Relaxed surfaces of GeNb6O16 (P-1)

Miller indices refer to the conventional cell with roughly a = 21.1 Å, b = 4.9 Å, c = 5.6 Å, alpha = 90.0°, beta = 96.6°, gamma = 83.3°. A slab's termination, or an adsorbate's site, needn't be the most stable one. Unless it was free, the lattice is the bulk crystal's, which may come from another functional.

A (31-1) slab (6 Ge, 36 Nb and 96 O atoms), relaxed in r2SCAN:
138
Lattice="7.4108 0 0 -2.4076 22.1164 0 0 0 25.7558" pbc="T T F"
O 0.126 4.106 7.37
O 0.51 7.11 7.71
O 5.894 2.016 7.837
O 3.561 3.692 7.787
Ge -0.058 0.868 7.899
O -0.353 10.859 7.939
O 5.216 5.81 8.035
Nb 5.59 3.856 8.126
Nb 1.728 3.828 8.291
O 0.129 13.831 8.322
O 3.047 10.542 8.364
O 5.228 8.77 8.452
O 4.746 12.597 8.631
O -0.785 17.681 8.552
Nb 5.256 10.738 8.7
Nb 1.299 10.628 8.919
O -0.238 20.628 8.907
O 2.944 7.287 8.998
O 2.627 17.335 8.963
O 1.255 2.238 9.1
O 4.829 15.567 9.072
O 4.288 19.377 9.249
Nb 4.743 7.159 9.27
Nb 4.845 17.534 9.313
Nb 0.972 7.12 9.35
O 7.003 0.089 9.543
Nb 0.888 17.465 9.53
O 1.655 5.123 9.606
O 2.539 14.126 9.624
O 0.931 9.044 9.759
O 5.966 3.887 9.873
Nb 4.322 13.971 9.906
Nb 0.564 13.924 9.97
O 6.657 6.524 10.209
O 1.26 11.937 10.237
O 0.506 15.862 10.332
O 2.159 21.032 10.282
O 5.694 10.758 10.402
Nb 3.952 20.769 10.522
Nb 0.188 20.815 10.558
O 4.182 5.618 10.843
O -1.168 13.364 10.808
O 0.889 18.762 10.853
O 2.358 0.534 10.988
O 5.282 17.564 11.021
Ge 1.167 1.919 11.12
O 4.729 8.199 11.087
Ge 4.391 2.045 11.445
O 2.729 3.152 11.35
O 3.798 12.409 11.424
O -1.572 20.151 11.409
Nb 6.186 5.126 11.641
O 1.846 7.009 11.587
Nb 2.562 5.105 11.719
O 4.304 15.015 11.701
O 0.532 4.689 11.929
O 2.288 9.974 12.148
O 3.403 19.258 12.061
O 1.472 13.865 12.184
Nb 2.187 11.876 12.332
Nb 5.799 11.954 12.264
O 3.985 21.931 12.284
O 5.294 3.559 12.466
O -0.214 8.694 12.563
O 0.142 11.63 12.579
O 1.892 16.798 12.746
Nb 5.155 8.44 12.814
Nb -1.996 18.767 12.845
O 1.046 20.693 12.815
O 5.895 6.441 12.941
Nb 1.526 8.368 12.911
Nb 1.786 18.694 12.941
O 5.049 10.336 13.009
O -0.611 15.504 13.177
O -0.256 18.441 13.193
O 4.055 1.458 13.29
Nb 4.754 15.258 13.423
O 2.957 5.204 13.472
Nb 1.142 15.18 13.491
O 5.469 13.269 13.572
O 4.653 17.161 13.608
O 3.539 7.876 13.695
O 1.406 0.329 13.827
Nb 4.379 22.029 14.037
O 2.637 12.119 14.054
Nb 0.755 22.008 14.115
O 5.095 20.125 14.168
Ge 4.958 2.973 14.311
O 1.102 6.984 14.347
O 3.143 14.725 14.332
O 6.62 1.866 14.405
Ge 0.771 3.098 14.636
O 1.659 9.57 14.735
O 2.212 18.935 14.669
O -0.42 4.483 14.768
O 6.052 8.372 14.903
O 0.698 13.77 14.948
O 2.759 21.516 14.913
Nb -0.658 6.319 15.198
Nb 2.989 6.365 15.234
O -0.975 11.273 15.423
O 1.247 16.376 15.354
O 4.782 6.102 15.473
O 5.681 15.197 15.519
O 0.284 20.61 15.546
Nb -1.033 13.21 15.786
O 3.383 1.13 15.883
Nb 2.619 13.163 15.85
O -1.4 18.09 15.997
O 4.402 13.008 16.131
O 2.345 4.929 16.212
Nb 6.053 9.669 16.225
O -2.125 22.011 16.15
Nb 2.096 9.601 16.443
Nb -1.442 20.014 16.406
O 2.653 7.757 16.507
Nb 2.198 19.975 16.486
O 0.683 2.78 16.655
O 2.112 11.568 16.684
O -0.232 6.506 16.849
O 4.314 9.799 16.793
Nb -1.769 16.506 16.837
O 3.997 19.847 16.758
O 2.195 14.537 17.125
Nb 1.685 16.396 17.056
O 0.315 9.453 17.204
O 1.713 18.364 17.303
O -0.599 13.303 17.434
O 3.894 16.592 17.392
Nb 0.21 1.19 17.465
Nb 3.759 1.162 17.629
O 1.725 21.324 17.721
O -0.117 16.275 17.817
O 3.455 3.002 17.918
Ge 1.996 4.15 17.856
O 5.788 1.326 17.969
O -0.979 20.025 18.046
O 1.812 0.911 18.386

A (-211) slab (10 Ge, 60 Nb and 160 O atoms), relaxed in r2SCAN:
230
Lattice="7.4108 0 0 -2.4076 22.1164 0 0 0 32.6684" pbc="T T F"
O 0.116 4.102 7.357
O 0.525 7.077 7.698
O 3.566 3.698 7.776
Ge -0.064 0.858 7.915
O 5.89 2.014 7.86
O -0.372 10.864 7.921
Nb 5.597 3.855 8.127
O 5.219 5.814 8.051
Nb 1.728 3.826 8.271
O 3.038 10.546 8.34
O 0.131 13.811 8.315
O 5.225 8.772 8.465
O -0.807 17.676 8.536
Nb 5.243 10.748 8.697
O 4.738 12.604 8.653
Nb 1.287 10.632 8.89
O 2.617 17.339 8.935
O -0.217 20.565 8.908
O 2.948 7.293 9.01
O 1.253 2.239 9.074
O 4.822 15.566 9.093
Nb 0.984 7.119 9.341
Nb 4.75 7.163 9.284
Nb 4.83 17.545 9.315
O 4.285 19.386 9.278
Nb 0.875 17.467 9.499
O 7.012 0.095 9.57
O 1.654 5.115 9.594
O 2.536 14.134 9.65
O 0.915 9.045 9.725
O 5.987 3.896 9.875
Nb 4.321 13.983 9.934
Nb 0.56 13.926 9.965
O 6.666 6.535 10.217
O 1.251 11.932 10.212
O 0.494 15.863 10.304
O 2.164 21.041 10.306
O 5.687 10.75 10.398
Nb 0.192 20.805 10.56
Nb 3.954 20.784 10.558
O 4.198 5.61 10.837
O -1.165 13.355 10.822
O 0.889 18.742 10.838
O 2.327 0.516 10.941
O 5.274 17.55 11.02
Ge 1.17 1.918 11.114
O 4.738 8.171 11.126
O 2.733 3.152 11.332
O 3.806 12.393 11.421
O -1.563 20.132 11.432
Ge 4.426 2.071 11.481
Nb 6.203 5.125 11.621
O 1.842 6.992 11.577
Nb 2.566 5.105 11.689
O 4.32 14.972 11.756
O 0.53 4.683 11.931
O 2.267 9.961 12.066
O 3.409 19.236 12.054
O 1.459 13.827 12.179
Nb 2.175 11.894 12.296
Nb 5.795 11.937 12.258
O 4.003 21.873 12.34
O 5.328 3.58 12.503
O -0.25 8.662 12.536
O 0.124 11.585 12.561
O 1.876 16.774 12.685
Nb -1.993 18.756 12.848
O 1.027 20.626 12.8
Nb 1.51 8.418 12.866
Nb 5.149 8.435 12.856
Nb 1.777 18.696 12.897
O 5.907 6.404 12.999
O 5.038 10.32 13.007
O -0.651 15.471 13.134
O 3.982 1.362 13.184
O -0.272 18.378 13.186
O 2.969 5.178 13.441
Nb 1.11 15.214 13.466
Nb 4.756 15.263 13.486
O 5.492 13.215 13.636
O 4.634 17.141 13.614
O 3.486 7.836 13.686
O 1.37 0.284 13.798
O 2.635 12.065 14.012
Nb 0.757 22.044 14.058
Nb 4.398 22.063 14.101
O 5.116 20.064 14.24
O 1.031 6.885 14.314
O 3.091 14.662 14.329
O 6.649 1.856 14.362
Ge 5.241 3.204 14.439
O 1.507 9.455 14.635
O 2.223 18.889 14.626
Ge 0.921 3.096 14.784
O 6.867 4.407 14.79
O 6.009 8.281 14.945
O 0.64 13.698 14.9
O 2.704 21.476 14.915
Nb -0.676 6.339 15.096
Nb 2.979 6.346 15.155
O 1.103 16.268 15.255
O 4.754 5.98 15.436
O -0.941 11.223 15.508
O 5.625 15.122 15.541
O 0.243 20.531 15.528
Nb -1.041 13.133 15.688
O 3.179 1.038 15.823
Nb 2.617 13.176 15.768
O 3.95 9.958 15.978
O 2.17 4.916 16.066
O 4.361 12.883 16.09
O -1.341 18.042 16.123
O -2.208 21.918 16.176
Nb 5.691 9.668 16.301
Nb -1.431 19.944 16.297
Nb 1.93 9.699 16.372
Nb 2.219 19.975 16.367
O 2.707 7.725 16.493
O 1.84 11.601 16.545
O 0.737 2.61 16.602
O 3.549 16.76 16.579
O 3.96 19.685 16.69
O -0.272 6.489 16.846
Nb 5.293 16.467 16.901
Nb 1.54 16.51 16.98
O 0.256 9.112 17.14
O 2.285 14.521 17.128
O 5.564 1.547 17.232
O 1.441 18.42 17.16
O -0.603 13.376 17.413
Nb -0.072 1.18 17.514
Nb 3.583 1.188 17.573
O 1.901 21.362 17.723
O 5.207 8.167 17.753
O -0.141 15.945 17.768
O 3.45 3.12 17.879
Ge 1.986 4.431 17.885
O 5.687 10.755 18.043
O -1.008 20.188 18.034
Ge 5.077 4.323 18.23
O 3.668 5.67 18.306
O 4.819 14.981 18.34
O 1.876 0.642 18.354
O 2.794 9.579 18.429
Nb -0.258 7.599 18.61
Nb 3.512 7.58 18.568
O 5.276 17.578 18.656
O 1.537 7.243 18.871
O 2.419 16.428 19.033
O 4.424 21.807 18.982
O 3.277 12.502 19.055
O -0.062 2.349 19.227
Nb -0.61 14.429 19.203
Nb 3.154 14.38 19.183
O 6.335 6.165 19.484
O 0.771 11.265 19.482
O 1.151 14.172 19.534
O 4.411 1.122 19.669
O 2.872 19.323 19.661
Nb 2.492 10.887 19.821
Nb 6.133 10.947 19.771
Nb -1.011 21.225 19.803
Nb 2.761 21.208 19.812
O -0.527 9.017 19.868
O -1.376 12.869 19.984
O 0.375 18.058 20.108
O 0.749 20.981 20.132
O 4.989 3.946 20.165
O 3.907 7.77 20.328
Nb -1.676 17.75 20.373
Nb 2.115 17.706 20.411
O -0.96 15.816 20.489
O 4.501 10.407 20.614
O -1.768 19.682 20.602
O 2.377 2.843 20.738
O 3.59 14.671 20.913
Nb 0.341 2.422 20.979
Nb 4.115 2.402 21.048
O 1.065 0.535 21.091
Ge 5.892 5.455 21.187
O 2.063 9.511 21.236
O 4.104 17.25 21.247
O 0.174 4.374 21.337
O 3.173 21.472 21.543
Ge 1.737 5.609 21.555
O 2.636 12.093 21.648
O 0.58 7.01 21.728
O 6.12 1.917 21.831
O -0.39 10.901 21.831
O 1.664 16.288 21.847
Nb 0.308 8.838 22.109
Nb 3.956 8.859 22.11
O 2.223 18.893 22.27
O 5.746 8.602 22.362
O 0.006 13.78 22.365
O 3.652 0.992 22.452
O -0.752 17.711 22.457
Nb -0.061 15.718 22.704
Nb 3.589 15.66 22.734
O 4.33 3.631 22.793
O -0.416 20.598 22.944
O 5.374 15.509 23.019
O 1.253 2.412 23.074
O 3.305 7.432 23.099
Nb -0.376 12.176 23.169
Nb 1.923 0.408 23.328
Nb 5.567 0.363 23.384
O 3.625 10.257 23.39
Nb 3.08 12.098 23.354
O 1.654 5.288 23.594
O 3.089 14.077 23.576
O 7.37 0.234 23.658
O 5.293 12.304 23.733
O 0.716 9.078 23.76
Nb -0.788 19.011 23.778
O 3.172 17.039 24.016
Nb 2.667 18.895 23.972
O 1.306 11.967 24.133
O 2.685 20.871 24.203
O 4.872 19.097 24.329
Nb 1.178 3.701 24.397
O 0.368 15.832 24.353
Nb 4.72 3.671 24.541
O 5.099 1.712 24.617
O 0.871 18.779 24.747
O 4.428 5.513 24.809
Ge 2.971 6.669 24.753
O 6.752 3.829 24.892
O 2.382 0.45 24.97
O 2.791 3.424 25.312

A (110) slab (6 Ge, 36 Nb and 96 O atoms), relaxed in r2SCAN:
138
Lattice="5.5745 0 0 -2.4161 20.9414 0 0 0 30.0046" pbc="T T F"
O 3.853 12.882 7.398
O 3.022 15.838 7.439
O 0.757 17.557 7.543
O 5.264 2.112 8.167
O 2.937 3.765 8.44
O 3.287 9.461 8.38
Nb 3.335 11.367 8.448
Nb -1.552 14.573 8.44
Nb 2.09 17.193 8.557
O 1.637 11.725 8.865
Ge -1.252 20.073 8.936
O 2.226 6.621 9.019
O 0.183 14.326 9.1
Nb 3.914 2.211 9.222
O 2.653 18.962 9.241
O 0.794 9.302 9.393
O 3.397 0.391 9.492
O -1.46 16.41 9.56
Nb 1.996 4.785 9.73
Nb 2.545 8.281 9.815
O -1.007 11.601 9.789
O 2.885 14.032 9.759
O 1.258 16.46 10.112
O -0.196 18.923 10.192
O 1.897 2.776 10.427
O 0.263 4.928 10.391
Nb 0.631 10.791 10.449
O 0.647 0.177 10.465
Ge 1.569 19.972 10.641
O 4.04 7.897 10.821
Nb 1.235 14.383 10.824
O 4.755 2.631 10.931
Nb -0.591 17.22 10.985
O 3.158 5.048 11.125
O 2.486 10.19 11.105
O 1.033 12.646 11.298
O 1.277 7.736 11.374
Nb 0.989 1.626 11.57
O -0.421 15.098 11.722
O -0.343 9.998 11.89
Nb 4.745 4.41 12.049
O 3.55 17.475 12.118
O 3.755 12.511 12.322
O 2.331 15.063 12.335
Nb -0.2 7.948 12.397
O 0.743 17.422 12.529
O 2.459 1.129 12.625
O 0.849 3.587 12.793
O -0.552 6.112 12.836
Nb 3.376 10.721 12.788
O 5.258 1.125 13.064
Nb -1.416 14.185 13.188
O 3.664 3.504 13.387
O 3.505 8.647 13.358
Nb 2.177 16.831 13.485
O 1.885 10.912 13.778
O 2.203 6.004 13.902
O 0.713 8.556 14.03
Nb 3.758 1.413 14.067
O 0.038 13.607 14.093
Ge -1.165 19.476 14.056
O -0.907 10.854 14.342
O -1.571 15.877 14.287
Nb 1.827 4.185 14.393
O 2.652 18.426 14.455
O 2.814 13.545 14.594
Nb 2.604 7.662 14.756
O 1.033 20.676 14.799
O 1.226 15.822 14.901
O 1.954 2.182 15.104
Nb 0.577 10.341 15.249
O -0.268 18.27 15.206
O 0.367 4.458 15.41
O -1.887 20.519 15.55
Nb 1.354 13.818 15.611
O 4.752 2.126 15.717
O 4.087 7.15 15.663
O 3.143 4.397 15.912
Nb -0.577 16.591 15.938
Ge 1.93 19.469 15.948
O 2.468 9.447 15.975
O 0.977 11.999 16.102
O 1.295 7.091 16.226
Nb 1.004 1.173 16.52
O -0.324 9.357 16.646
O -0.483 14.499 16.618
Nb 4.597 3.819 16.816
O 3.497 16.878 16.941
Nb -0.196 7.283 17.217
O 3.733 11.892 17.169
O 2.332 14.416 17.211
O 0.722 16.875 17.38
O 2.438 0.582 17.475
Nb 3.38 10.056 17.607
O 0.85 2.941 17.669
O -0.575 5.493 17.683
O 5.205 0.528 17.886
Nb -1.564 13.594 17.956
O 3.524 8.006 18.115
O 3.601 2.906 18.283
Nb 2.192 16.378 18.434
O 1.903 10.267 18.63
O 2.148 5.357 18.707
O 0.695 7.814 18.899
O 0.022 12.955 18.879
Nb 3.772 0.784 19.02
O -1.574 15.372 19.073
Nb 1.946 3.62 19.181
O -0.859 10.107 19.184
Ge -0.804 18.973 19.364
O 2.534 17.826 19.54
Nb 2.549 7.212 19.555
O 2.918 13.075 19.614
O 1.283 15.227 19.577
O 0.961 20.022 19.812
O 1.923 1.543 19.893
O 0.295 3.972 20.245
O 4.187 6.402 20.215
Nb 0.636 9.723 20.19
Nb 1.185 13.219 20.274
O 4.641 1.594 20.445
O -0.216 17.613 20.512
O 2.387 8.702 20.611
Nb -0.734 15.793 20.783
O -1.889 19.984 20.763
O 2.998 3.678 20.904
O 0.955 11.383 20.986
O 1.543 6.279 21.139
Ge 2.017 18.872 21.068
Nb 1.091 0.811 21.447
Nb 4.733 3.43 21.564
Nb -0.155 6.637 21.557
O -0.107 8.542 21.624
O 0.243 14.239 21.564
O 3.491 15.891 21.837
O 2.424 0.447 22.461
O 0.158 2.166 22.566
O 4.902 5.122 22.607
